Relaxed structures from a DFT study of the gas-phase insertion MoH2Cp2 + SiF2 → MoH(SiHF2)Cp2

They can include metastable forms and fragments. Learned potentials proposed many of the starting structures.

A free molecule (10 C, 2 F, 12 H, 1 Mo and 1 Si atoms, singlet), relaxed in ωB97X-D3(BJ):
26
pbc="F F F"
Mo 0.12 -0.17 0.057
C 2.26 -0.12 0.796
H 2.815 -0.989 1.142
C 1.511 0.781 1.607
H 1.346 0.688 2.679
C 1.006 1.837 0.787
H 0.451 2.709 1.129
C 1.43 1.596 -0.547
H 1.214 2.23 -1.405
C 2.21 0.397 -0.539
H 2.702 -0.042 -1.405
C -0.913 -0.433 -1.954
H -0.989 0.361 -2.695
C -1.88 -0.731 -0.957
H -2.841 -0.236 -0.833
C -1.412 -1.857 -0.21
H -1.937 -2.306 0.63
C -0.159 -2.275 -0.738
H 0.422 -3.136 -0.414
C 0.145 -1.388 -1.823
H 1.024 -1.449 -2.461
F -2.958 0.192 1.577
Si -1.649 1.069 1.187
H -1.296 1.716 2.483
F -2.292 2.282 0.32
H -0.33 -0.724 1.586

The reactants' complex (10 C, 2 F, 12 H, 1 Mo and 1 Si atoms, singlet), relaxed in ωB97X-D3(BJ):
26
pbc="F F F"
Mo -0.215 0.013 -0.135
C -0.45 -2.107 0.74
H -0.755 -2.275 1.771
C 0.895 -1.917 0.298
H 1.789 -1.978 0.916
C 0.837 -1.697 -1.114
H 1.695 -1.554 -1.769
C -0.534 -1.751 -1.532
H -0.909 -1.642 -2.548
C -1.319 -2.021 -0.38
H -2.401 -2.126 -0.353
C -0.208 1.557 -1.801
H -0.635 1.37 -2.785
C 1.136 1.282 -1.383
H 1.92 0.856 -2.007
C 1.292 1.708 -0.027
H 2.199 1.671 0.572
C 0.035 2.249 0.381
H -0.191 2.639 1.372
C -0.875 2.168 -0.706
H -1.91 2.504 -0.694
H -1.863 0.196 -0.032
H -0.624 0.192 1.503
F 0.168 1.494 3.382
Si 0.911 0.157 2.786
F 0.012 -0.988 3.544
